Relaxed structures from a DFT study of Nb on Rh's site at the 1/2⟨110⟩ edge dislocation in Rh (Fm-3m)

They can include metastable forms and reference structures, such as a clean host or a free molecule. Learned potentials proposed many of the starting structures, and made any amorphous part.

The defect in the dipole's cell (NbRh743), relaxed in PBEsol with the first 508 atoms held:
744
Lattice="41.6992 0 0 0.0692 26.1953 2.3156 0 0 9.2623" pbc="T T T"
Rh 36.153 1.019 0.745
Rh 14 1.176 0.719
Rh 38.925 1.153 0.724
Rh 0.006 1.285 0.7
Rh 11.214 1.309 0.691
Rh 2.791 1.379 0.671
Rh 5.601 1.407 0.656
Rh 8.422 1.389 0.664
Rh 22.491 7.32 0.716
Rh 25.157 7.276 0.715
Rh 27.825 7.275 0.715
Rh 30.493 7.317 0.715
Rh 19.832 7.403 0.717
Rh 33.156 7.396 0.716
Rh 17.188 7.516 0.725
Rh 35.806 7.503 0.72
Rh 38.43 7.634 0.739
Rh 33.389 0.894 0.767
Rh 14.578 7.658 0.751
Rh 12.017 7.824 0.811
Rh 41.007 7.792 0.788
Rh 1.848 7.905 0.868
Rh 4.384 7.889 0.949
Rh 9.481 7.899 0.9
Rh 6.939 7.875 0.963
Rh 7.033 3.547 1.344
Rh 12.718 3.399 1.441
Rh 1.308 3.503 1.411
Rh 9.903 3.521 1.391
Rh 4.162 3.551 1.354
Rh 34.696 3.109 1.502
Rh 37.447 3.234 1.481
Rh 40.213 3.371 1.452
Rh 21.224 9.548 1.485
Rh 23.859 9.484 1.477
Rh 26.498 9.463 1.474
Rh 29.138 9.481 1.477
Rh 31.776 9.541 1.483
Rh 18.597 9.649 1.496
Rh 34.407 9.638 1.492
Rh 15.987 9.783 1.515
Rh 37.022 9.764 1.509
Rh 13.395 9.936 1.548
Rh 39.62 9.91 1.537
Rh 34.248 16.243 1.51
Rh 36.844 16.389 1.54
Rh 0.509 10.043 1.577
Rh 3.093 10.103 1.615
Rh 5.663 10.103 1.632
Rh 8.229 10.099 1.623
Rh 10.809 10.058 1.59
Rh 13.569 16.535 1.557
Rh 39.457 16.518 1.558
Rh 0.388 16.619 1.567
Rh 10.941 16.633 1.568
Rh 3.026 16.684 1.574
Rh 5.665 16.708 1.577
Rh 8.304 16.691 1.575
Rh 5.607 5.671 1.94
Rh 2.731 5.662 2.002
Rh 8.459 5.662 1.965
Rh 11.401 5.601 2.108
Rh 16.992 5.339 2.244
Rh 35.967 5.327 2.25
Rh 14.24 5.472 2.208
Rh 38.702 5.452 2.223
Rh 41.498 5.583 2.156
Rh 22.575 11.704 2.241
Rh 25.194 11.664 2.229
Rh 27.812 11.662 2.229
Rh 30.432 11.698 2.241
Rh 7.062 25.436 2.25
Rh 30.541 5.136 2.273
Rh 33.25 5.219 2.264
Rh 19.958 11.789 2.258
Rh 33.052 11.78 2.257
Rh 17.351 11.916 2.278
Rh 35.662 11.901 2.276
Rh 38.263 12.043 2.299
Rh 14.754 12.065 2.305
Rh 12.157 12.201 2.336
Rh 40.862 12.181 2.328
Rh 35.438 18.519 2.309
Rh 38.056 18.652 2.33
Rh 1.667 18.846 2.336
Rh 12.33 18.779 2.334
Rh 40.704 18.763 2.335
Rh 4.334 18.893 2.336
Rh 7.002 18.897 2.336
Rh 9.669 18.858 2.336
Rh 34.92 25 2.33
Rh 37.693 25.135 2.309
Rh 12.598 25.284 2.283
Rh 40.458 25.262 2.287
Rh 1.52 25.368 2.266
Rh 4.286 25.429 2.251
Rh 9.834 25.385 2.261
Rh 1.765 12.274 2.36
Rh 4.365 12.309 2.383
Rh 6.959 12.308 2.386
Rh 9.555 12.281 2.368
Rh 37.538 1.086 3.05
Rh 12.607 1.247 3.021
Rh 40.314 1.221 3.028
Rh 1.398 1.339 3
Rh 4.191 1.401 2.976
Rh 7.014 1.404 2.972
Rh 9.82 1.358 2.991
Rh 23.824 7.293 3.031
Rh 26.491 7.27 3.03
Rh 29.16 7.291 3.031
Rh 21.16 7.357 3.032
Rh 31.826 7.352 3.031
Rh 34.484 7.447 3.033
Rh 18.507 7.456 3.035
Rh 15.878 7.583 3.05
Rh 37.122 7.566 3.042
Rh 31.704 13.924 3.019
Rh 34.305 14.039 3.05
Rh 34.77 0.955 3.071
Rh 13.291 7.742 3.093
Rh 39.725 7.71 3.074
Rh 0.58 7.864 3.14
Rh 16.117 14.2 3.079
Rh 36.904 14.182 3.078
Rh 13.514 14.338 3.102
Rh 39.507 14.319 3.099
Rh 0.423 14.427 3.116
Rh 10.9 14.44 3.12
Rh 3.044 14.491 3.131
Rh 5.663 14.512 3.139
Rh 8.281 14.496 3.134
Rh 36.52 20.767 3.131
Rh 39.245 20.887 3.111
Rh 0.26 20.987 3.099
Rh 11.084 21.003 3.098
Rh 2.967 21.057 3.092
Rh 5.671 21.086 3.089
Rh 8.376 21.067 3.091
Rh 3.115 7.908 3.229
Rh 10.748 7.88 3.169
Rh 5.66 7.875 3.282
Rh 8.213 7.888 3.255
Rh 2.727 3.541 3.696
Rh 5.598 3.55 3.658
Rh 8.47 3.543 3.677
Rh 11.318 3.47 3.736
Rh 33.324 3.054 3.827
Rh 36.07 3.17 3.808
Rh 14.108 3.325 3.774
Rh 38.828 3.302 3.783
Rh 41.604 3.441 3.75
Rh 22.541 9.511 3.796
Rh 25.179 9.468 3.791
Rh 27.818 9.467 3.79
Rh 30.457 9.506 3.795
Rh 19.909 9.594 3.805
Rh 33.093 9.586 3.803
Rh 17.29 9.713 3.82
Rh 35.717 9.698 3.815
Rh 38.323 9.835 3.837
Rh 14.689 9.859 3.846
Rh 32.954 16.171 3.806
Rh 35.545 16.317 3.842
Rh 1.567 23.199 3.843
Rh 9.782 23.215 3.841
Rh 4.304 23.256 3.836
Rh 7.043 23.263 3.835
Rh 12.102 10.006 3.884
Rh 40.914 9.983 3.872
Rh 1.802 10.084 3.913
Rh 4.38 10.106 3.942
Rh 6.945 10.101 3.946
Rh 9.517 10.087 3.924
Rh 14.877 16.474 3.865
Rh 38.149 16.457 3.866
Rh 12.256 16.589 3.879
Rh 40.77 16.573 3.879
Rh 1.706 16.656 3.886
Rh 4.346 16.701 3.892
Rh 6.985 16.704 3.892
Rh 9.623 16.667 3.887
Rh 35.018 22.852 3.903
Rh 37.778 22.985 3.877
Rh 12.524 23.124 3.856
Rh 40.526 23.104 3.858
Rh 9.921 5.642 4.338
Rh 4.181 5.672 4.271
Rh 7.027 5.668 4.258
Rh 1.252 5.631 4.398
Rh 15.623 5.404 4.545
Rh 12.839 5.542 4.488
Rh 40.089 5.519 4.515
Rh 26.503 11.659 4.543
Rh 31.895 5.173 4.585
Rh 34.607 5.27 4.573
Rh 37.33 5.388 4.554
Rh 21.266 11.741 4.565
Rh 23.885 11.679 4.55
Rh 29.122 11.675 4.55
Rh 31.743 11.733 4.564
Rh 18.653 11.848 4.583
Rh 34.359 11.836 4.581
Rh 16.052 11.989 4.606
Rh 36.964 11.971 4.602
Rh 13.456 12.138 4.636
Rh 39.562 12.115 4.629
Rh 34.145 18.441 4.602
Rh 36.742 18.589 4.638
Rh 13.655 18.728 4.648
Rh 39.378 18.711 4.65
Rh 36.308 25.068 4.635
Rh 39.076 25.2 4.614
Rh 0.14 25.319 4.592
Rh 11.216 25.34 4.587
Rh 2.901 25.405 4.573
Rh 5.673 25.44 4.565
Rh 8.449 25.417 4.569
Rh 0.464 12.235 4.659
Rh 10.856 12.248 4.668
Rh 3.066 12.298 4.689
Rh 5.662 12.311 4.703
Rh 8.256 12.3 4.695
Rh 0.334 18.808 4.651
Rh 11.001 18.823 4.651
Rh 3 18.874 4.652
Rh 5.669 18.9 4.652
Rh 8.336 18.883 4.652
Rh 0.006 1.285 5.331
Rh 11.214 1.309 5.322
Rh 2.791 1.379 5.302
Rh 5.601 1.407 5.287
Rh 8.422 1.389 5.295
Rh 22.491 7.32 5.347
Rh 25.157 7.276 5.346
Rh 27.825 7.275 5.346
Rh 30.493 7.317 5.347
Rh 19.832 7.403 5.348
Rh 33.156 7.396 5.347
Rh 30.403 13.889 5.319
Rh 33.389 0.894 5.398
Rh 36.153 1.019 5.376
Rh 14 1.176 5.35
Rh 38.925 1.153 5.355
Rh 17.188 7.516 5.356
Rh 35.806 7.503 5.351
Rh 38.43 7.634 5.37
Rh 14.578 7.658 5.382
Rh 12.017 7.824 5.443
Rh 41.007 7.792 5.419
Rh 33.005 13.975 5.351
Rh 35.604 14.11 5.38
Rh 14.817 14.272 5.407
Rh 38.204 14.253 5.405
Rh 12.208 14.394 5.427
Rh 40.813 14.378 5.423
Rh 1.733 14.465 5.44
Rh 9.59 14.474 5.443
Rh 37.885 20.829 5.435
Rh 40.603 20.94 5.42
Rh 1.614 21.026 5.41
Rh 9.729 21.04 5.409
Rh 12.44 20.958 5.419
Rh 4.32 21.077 5.406
Rh 7.023 21.083 5.405
Rh 1.848 7.905 5.5
Rh 9.481 7.899 5.531
Rh 4.354 14.506 5.452
Rh 6.972 14.509 5.454
Rh 35.145 20.702 5.464
Rh 4.384 7.889 5.58
Rh 6.939 7.875 5.594
Rh 1.308 3.503 6.042
Rh 7.033 3.547 5.975
Rh 9.903 3.521 6.022
Rh 4.162 3.551 5.985
Rh 34.696 3.109 6.133
Rh 37.447 3.234 6.112
Rh 12.718 3.399 6.072
Rh 40.213 3.371 6.083
Rh 21.224 9.548 6.116
Rh 23.859 9.484 6.108
Rh 26.498 9.463 6.105
Rh 29.138 9.481 6.108
Rh 31.776 9.541 6.114
Rh 18.597 9.649 6.127
Rh 34.407 9.638 6.123
Rh 15.987 9.783 6.147
Rh 37.022 9.764 6.14
Rh 34.248 16.243 6.141
Rh 5.673 23.266 6.15
Rh 13.395 9.936 6.179
Rh 39.62 9.91 6.169
Rh 0.509 10.043 6.208
Rh 3.093 10.103 6.246
Rh 10.809 10.058 6.221
Rh 36.844 16.389 6.171
Rh 13.569 16.535 6.188
Rh 39.457 16.518 6.189
Rh 0.388 16.619 6.198
Rh 10.941 16.633 6.199
Rh 3.026 16.684 6.205
Rh 5.665 16.708 6.208
Rh 8.304 16.691 6.206
Rh 36.4 22.92 6.205
Rh 39.153 23.047 6.183
Rh 0.198 23.155 6.166
Rh 2.935 23.233 6.154
Rh 8.413 23.245 6.153
Rh 11.152 23.174 6.163
Rh 5.663 10.103 6.263
Rh 8.229 10.099 6.254
Rh 2.731 5.662 6.633
Rh 5.607 5.671 6.571
Rh 8.459 5.662 6.597
Rh 11.401 5.601 6.739
Rh 14.24 5.472 6.839
Rh 41.498 5.583 6.787
Rh 30.541 5.136 6.904
Rh 33.25 5.219 6.895
Rh 16.992 5.339 6.875
Rh 35.967 5.327 6.881
Rh 38.702 5.452 6.854
Rh 22.575 11.704 6.872
Rh 25.194 11.664 6.86
Rh 27.812 11.662 6.861
Rh 30.432 11.698 6.872
Rh 19.958 11.789 6.889
Rh 33.052 11.78 6.888
Rh 17.351 11.916 6.909
Rh 35.662 11.901 6.907
Rh 38.263 12.043 6.93
Rh 14.754 12.065 6.936
Rh 35.438 18.519 6.94
Rh 37.693 25.135 6.94
Rh 12.598 25.284 6.914
Rh 40.458 25.262 6.919
Rh 1.52 25.368 6.897
Rh 4.286 25.429 6.883
Rh 7.062 25.436 6.881
Rh 9.834 25.385 6.892
Rh 12.157 12.201 6.967
Rh 40.862 12.181 6.959
Rh 1.765 12.274 6.991
Rh 4.365 12.309 7.014
Rh 6.959 12.308 7.017
Rh 9.555 12.281 6.999
Rh 38.056 18.652 6.961
Rh 1.667 18.846 6.967
Rh 12.33 18.779 6.965
Rh 40.704 18.763 6.967
Rh 4.334 18.893 6.967
Rh 7.002 18.897 6.967
Rh 9.669 18.858 6.967
Rh 34.92 25 6.961
Rh 1.398 1.339 7.631
Rh 4.191 1.401 7.607
Rh 7.014 1.404 7.603
Rh 9.82 1.358 7.622
Rh 31.704 13.924 7.65
Rh 34.77 0.955 7.702
Rh 37.538 1.086 7.681
Rh 12.607 1.247 7.652
Rh 40.314 1.221 7.659
Rh 23.824 7.293 7.662
Rh 26.491 7.27 7.661
Rh 29.16 7.291 7.662
Rh 21.16 7.357 7.663
Rh 31.826 7.352 7.662
Rh 34.484 7.447 7.663
Rh 18.507 7.456 7.666
Rh 15.878 7.583 7.681
Rh 37.122 7.566 7.673
Rh 13.291 7.742 7.723
Rh 39.725 7.71 7.705
Rh 34.305 14.039 7.682
Rh 16.117 14.2 7.711
Rh 36.904 14.182 7.709
Rh 13.514 14.338 7.733
Rh 39.507 14.319 7.73
Rh 0.423 14.427 7.747
Rh 39.245 20.887 7.742
Rh 0.26 20.987 7.73
Rh 11.084 21.003 7.729
Rh 2.967 21.057 7.723
Rh 5.671 21.086 7.721
Rh 8.376 21.067 7.722
Rh 0.58 7.864 7.771
Rh 10.748 7.88 7.8
Rh 10.9 14.44 7.751
Rh 3.044 14.491 7.762
Rh 5.663 14.512 7.77
Rh 8.281 14.496 7.765
Rh 36.52 20.767 7.763
Rh 3.115 7.909 7.86
Rh 5.66 7.875 7.913
Rh 8.213 7.888 7.885
Rh 2.727 3.541 8.327
Rh 5.598 3.55 8.288
Rh 8.47 3.543 8.308
Rh 36.07 3.17 8.439
Rh 14.108 3.325 8.405
Rh 38.828 3.302 8.414
Rh 41.604 3.441 8.381
Rh 11.318 3.469 8.366
Rh 22.541 9.511 8.427
Rh 25.179 9.468 8.421
Rh 27.818 9.467 8.421
Rh 30.457 9.506 8.426
Rh 19.909 9.594 8.436
Rh 33.093 9.586 8.434
Rh 35.717 9.698 8.446
Rh 32.954 16.171 8.437
Rh 33.324 3.054 8.457
Rh 17.29 9.713 8.451
Rh 38.323 9.835 8.468
Rh 14.689 9.859 8.477
Rh 12.102 10.006 8.515
Rh 40.914 9.983 8.503
Rh 1.802 10.084 8.544
Rh 35.545 16.317 8.473
Rh 14.877 16.474 8.496
Rh 38.149 16.457 8.497
Rh 12.256 16.589 8.51
Rh 40.77 16.573 8.51
Rh 1.706 16.656 8.517
Rh 4.346 16.701 8.523
Rh 6.985 16.704 8.523
Rh 9.623 16.667 8.518
Rh 35.018 22.852 8.534
Rh 37.778 22.985 8.508
Rh 12.524 23.124 8.487
Rh 40.526 23.104 8.489
Rh 1.567 23.199 8.474
Rh 9.782 23.215 8.472
Rh 4.304 23.256 8.467
Rh 7.043 23.263 8.466
Rh 4.38 10.106 8.573
Rh 6.945 10.101 8.577
Rh 9.517 10.087 8.555
Rh 4.181 5.672 8.902
Rh 7.027 5.668 8.889
Rh 1.251 5.631 9.029
Rh 9.921 5.642 8.969
Rh 12.839 5.542 9.119
Rh 40.089 5.519 9.145
Rh 31.895 5.173 9.216
Rh 34.607 5.27 9.204
Rh 15.623 5.404 9.176
Rh 37.33 5.388 9.185
Rh 21.266 11.741 9.196
Rh 23.885 11.679 9.181
Rh 26.503 11.659 9.174
Rh 29.122 11.675 9.181
Rh 31.743 11.733 9.195
Rh 18.653 11.848 9.214
Rh 34.359 11.836 9.212
Rh 16.052 11.989 9.237
Rh 36.964 11.971 9.233
Rh 34.145 18.441 9.233
Rh 39.076 25.2 9.245
Rh 0.14 25.319 9.223
Rh 11.216 25.34 9.218
Rh 2.901 25.405 9.204
Rh 5.673 25.44 9.196
Rh 8.449 25.417 9.2
Rh 13.456 12.138 9.266
Rh 39.562 12.115 9.259
Rh 0.464 12.235 9.29
Rh 10.856 12.248 9.299
Rh 3.066 12.298 9.32
Rh 5.662 12.311 9.334
Rh 8.256 12.3 9.326
Rh 36.742 18.589 9.269
Rh 13.655 18.728 9.279
Rh 39.378 18.711 9.28
Rh 0.334 18.808 9.282
Rh 11.001 18.823 9.282
Rh 3 18.874 9.282
Rh 5.669 18.9 9.283
Rh 8.336 18.883 9.282
Rh 36.308 25.068 9.266
Rh 30.403 13.889 9.95
Rh 33.005 13.975 9.982
Rh 35.604 14.11 10.011
Rh 14.817 14.272 10.038
Rh 38.204 14.253 10.035
Rh 1.614 21.026 10.041
Rh 9.729 21.04 10.04
Rh 12.44 20.958 10.05
Rh 4.32 21.078 10.036
Rh 7.023 21.083 10.036
Rh 12.208 14.394 10.057
Rh 40.813 14.378 10.054
Rh 1.733 14.465 10.071
Rh 4.354 14.506 10.083
Rh 6.972 14.509 10.085
Rh 9.59 14.474 10.074
Rh 35.145 20.702 10.095
Rh 37.885 20.829 10.066
Rh 40.603 20.94 10.051
Rh 36.4 22.92 10.836
Rh 39.153 23.047 10.813
Rh 0.198 23.155 10.796
Rh 2.935 23.233 10.785
Rh 8.413 23.245 10.784
Rh 11.152 23.174 10.794
Rh 5.673 23.266 10.781
Rh 16.778 1.035 0.742
Rh 25.083 0.74 0.798
Rh 27.859 0.735 0.799
Rh 22.318 0.795 0.785
Rh 30.631 0.794 0.788
Rh 19.552 0.9 0.764
Rh 23.942 16.06 1.43
Rh 26.511 16.064 1.419
Rh 29.079 16.063 1.434
Rh 23.739 2.931 1.526
Rh 26.479 2.907 1.529
Rh 29.217 2.931 1.528
Rh 20.999 3.011 1.514
Rh 31.954 3.005 1.519
Rh 18.252 3.12 1.497
Rh 15.493 3.253 1.474
Rh 21.36 16.121 1.468
Rh 31.661 16.115 1.47
Rh 18.774 16.252 1.508
Rh 16.181 16.406 1.539
Rh 25.236 18.277 2.086
Rh 27.789 18.282 2.101
Rh 22.7 18.261 2.166
Rh 30.327 18.26 2.173
Rh 22.426 5.139 2.272
Rh 25.132 5.091 2.276
Rh 27.837 5.091 2.277
Rh 19.714 5.226 2.261
Rh 20.16 18.364 2.252
Rh 32.865 18.36 2.256
Rh 17.592 18.532 2.306
Rh 14.976 18.669 2.328
Rh 18.144 25.012 2.331
Rh 15.365 25.155 2.306
Rh 23.725 24.792 2.375
Rh 26.532 24.76 2.395
Rh 29.358 24.785 2.385
Rh 20.937 24.873 2.356
Rh 32.142 24.873 2.355
Rh 15.389 1.106 3.046
Rh 21.311 13.932 3.018
Rh 23.912 13.872 2.99
Rh 26.507 13.859 2.979
Rh 29.103 13.867 2.991
Rh 26.493 0.749 3.12
Rh 23.698 0.763 3.108
Rh 29.25 0.759 3.11
Rh 32.011 0.84 3.093
Rh 20.916 0.862 3.095
Rh 18.162 0.967 3.069
Rh 18.712 14.05 3.051
Rh 16.521 20.782 3.13
Rh 13.795 20.905 3.109
Rh 19.293 20.649 3.183
Rh 33.757 20.635 3.174
Rh 22.156 20.526 3.304
Rh 30.89 20.528 3.296
Rh 25.144 20.489 3.413
Rh 27.968 20.502 3.42
Rh 25.226 16.067 3.739
Rh 27.792 16.063 3.74
Rh 25.108 2.914 3.844
Rh 27.848 2.911 3.846
Rh 22.37 2.967 3.837
Rh 30.586 2.963 3.84
Rh 19.626 3.061 3.823
Rh 16.873 3.184 3.802
Rh 22.653 16.086 3.764
Rh 30.368 16.079 3.766
Rh 20.068 16.179 3.804
Rh 17.48 16.332 3.841
Rh 20.826 22.719 3.943
Rh 32.244 22.716 3.936
Rh 18.011 22.865 3.9
Rh 15.27 23.004 3.876
Nb 23.668 22.582 3.995
Rh 26.531 22.623 4.027
Rh 29.44 22.624 3.989
Rh 23.963 18.278 4.436
Rh 26.516 18.284 4.405
Rh 29.061 18.263 4.445
Rh 21.43 18.295 4.531
Rh 31.595 18.293 4.534
Rh 23.78 5.108 4.592
Rh 26.485 5.085 4.593
Rh 29.187 5.106 4.59
Rh 21.07 5.179 4.583
Rh 18.356 5.277 4.569
Rh 18.884 18.453 4.598
Rh 16.289 18.604 4.636
Rh 16.751 25.087 4.634
Rh 13.98 25.223 4.61
Rh 22.328 24.821 4.681
Rh 25.128 24.773 4.707
Rh 27.955 24.764 4.702
Rh 30.753 24.824 4.686
Rh 19.535 24.941 4.654
Rh 33.533 24.935 4.657
Rh 22.613 13.893 5.318
Rh 25.21 13.861 5.297
Rh 27.804 13.859 5.298
Rh 25.089 0.735 5.422
Rh 27.866 0.739 5.434
Rh 22.311 0.794 5.41
Rh 30.63 0.793 5.418
Rh 19.547 0.901 5.398
Rh 16.778 1.034 5.373
Rh 20.011 13.983 5.35
Rh 17.415 14.125 5.381
Rh 15.157 20.847 5.434
Rh 32.343 20.574 5.538
Rh 17.898 20.717 5.462
Rh 20.728 20.584 5.554
Rh 23.697 20.493 5.728
Rh 26.529 20.499 5.742
Rh 29.417 20.506 5.685
Rh 20.998 3.009 6.147
Rh 18.251 3.119 6.13
Rh 15.493 3.253 6.105
Rh 21.359 16.115 6.1
Rh 23.942 16.072 6.062
Rh 26.509 16.061 6.053
Rh 29.079 16.064 6.065
Rh 31.661 16.115 6.101
Rh 18.774 16.254 6.139
Rh 23.739 2.931 6.157
Rh 26.478 2.904 6.162
Rh 29.218 2.931 6.161
Rh 31.954 3.004 6.15
Rh 16.181 16.406 6.17
Rh 19.419 22.791 6.228
Rh 33.636 22.783 6.234
Rh 16.648 22.938 6.206
Rh 13.895 23.067 6.18
Rh 25.099 22.628 6.333
Rh 27.982 22.616 6.321
Rh 22.243 22.655 6.278
Rh 30.843 22.658 6.28
Rh 25.237 18.295 6.729
Rh 27.79 18.279 6.73
Rh 22.69 18.256 6.805
Rh 30.328 18.261 6.805
Rh 22.426 5.139 6.902
Rh 25.133 5.092 6.907
Rh 27.836 5.09 6.908
Rh 19.714 5.225 6.893
Rh 20.158 18.366 6.882
Rh 32.866 18.36 6.887
Rh 17.591 18.532 6.937
Rh 15.364 25.155 6.937
Rh 14.975 18.67 6.959
Rh 23.722 24.785 7.015
Rh 26.549 24.764 7.021
Rh 29.352 24.784 7.011
Rh 20.93 24.875 6.981
Rh 32.144 24.873 6.986
Rh 18.147 25.012 6.957
Rh 23.913 13.874 7.621
Rh 26.507 13.858 7.611
Rh 29.103 13.868 7.622
Rh 26.47 0.729 7.747
Rh 20.936 0.842 7.722
Rh 23.699 0.777 7.721
Rh 29.25 0.76 7.743
Rh 32.01 0.84 7.724
Rh 18.164 0.966 7.7
Rh 15.391 1.105 7.677
Rh 21.312 13.931 7.65
Rh 18.713 14.051 7.682
Rh 13.797 20.905 7.741
Rh 19.289 20.644 7.806
Rh 33.757 20.636 7.805
Rh 16.523 20.784 7.763
Rh 30.88 20.531 7.933
Rh 22.191 20.538 7.953
Rh 27.977 20.491 8.04
Rh 25.128 20.513 8.058
Rh 16.874 3.184 8.434
Rh 22.652 16.086 8.395
Rh 25.227 16.07 8.369
Rh 27.793 16.062 8.37
Rh 30.369 16.079 8.397
Rh 20.068 16.18 8.436
Rh 25.109 2.914 8.476
Rh 27.847 2.91 8.477
Rh 22.369 2.967 8.469
Rh 30.586 2.964 8.472
Rh 19.627 3.06 8.454
Rh 17.48 16.332 8.472
Rh 18.03 22.866 8.534
Rh 15.27 23.004 8.507
Rh 23.659 22.624 8.629
Rh 29.415 22.626 8.622
Rh 20.78 22.716 8.568
Rh 32.243 22.715 8.568
Rh 26.603 22.619 8.654
Rh 26.515 18.293 9.033
Rh 23.963 18.277 9.067
Rh 29.061 18.262 9.079
Rh 23.78 5.11 9.221
Rh 26.484 5.085 9.223
Rh 29.188 5.107 9.222
Rh 21.071 5.178 9.214
Rh 18.355 5.279 9.2
Rh 21.428 18.301 9.162
Rh 31.595 18.294 9.165
Rh 18.882 18.451 9.23
Rh 13.98 25.222 9.241
Rh 16.289 18.605 9.267
Rh 22.323 24.819 9.31
Rh 25.13 24.758 9.33
Rh 27.956 24.772 9.343
Rh 30.751 24.821 9.315
Rh 19.537 24.943 9.29
Rh 33.532 24.935 9.288
Rh 16.753 25.085 9.263
Rh 22.612 13.895 9.949
Rh 25.211 13.862 9.928
Rh 27.804 13.859 9.929
Rh 20.011 13.983 9.981
Rh 17.415 14.125 10.012
Rh 17.903 20.718 10.1
Rh 15.157 20.847 10.066
Rh 20.712 20.583 10.178
Rh 32.345 20.574 10.168
Rh 23.674 20.501 10.341
Rh 29.405 20.505 10.325
Rh 26.549 20.498 10.371
Rh 16.648 22.937 10.833
Rh 13.895 23.067 10.811
Rh 22.243 22.657 10.917
Rh 30.842 22.656 10.905
Rh 19.425 22.793 10.87
Rh 33.636 22.783 10.864
Rh 25.096 22.617 10.964
Rh 27.982 22.62 10.972
